Relaxed crystal structures

Sc3ReN4 (Pm-3m), relaxed in PBEsol:
{"group": "Pm-3m", "cell": {"a": 4.379}, "sites": [["Re", "1a", 0, 0, 0], ["Sc", "3c", 0, 0.5, 0.5], ["N", "3d", 0.5, 0, 0], ["N", "1b", 0.5, 0.5, 0.5]]}

Sc2NbN3 (I4/mmm), relaxed in r2SCAN:
{"group": "I4/mmm", "cell": {"a": 3.143, "c": 13.372}, "sites": [["Nb", "2a", 0, 0, 0], ["Sc", "4e", 0, 0, 0.3333], ["N", "2b", 0, 0, 0.5], ["N", "4e", 0, 0, 0.1646]]}

Sc2TaN3 (C2/m), relaxed in r2SCAN:
{"group": "C2/m", "cell": {"a": 5.424, "b": 9.388, "c": 5.461, "beta": 109.38}, "sites": [["Sc", "2a", 0, 0, 0], ["Ta", "4g", 0, 0.3346, 0], ["Sc", "2d", 0, 0.5, 0.5], ["Sc", "4h", 0, 0.1648, 0.5], ["N", "4i", 0.7443, 0, 0.2416], ["N", "8j", 0.2498, 0.1685, 0.2435]]}
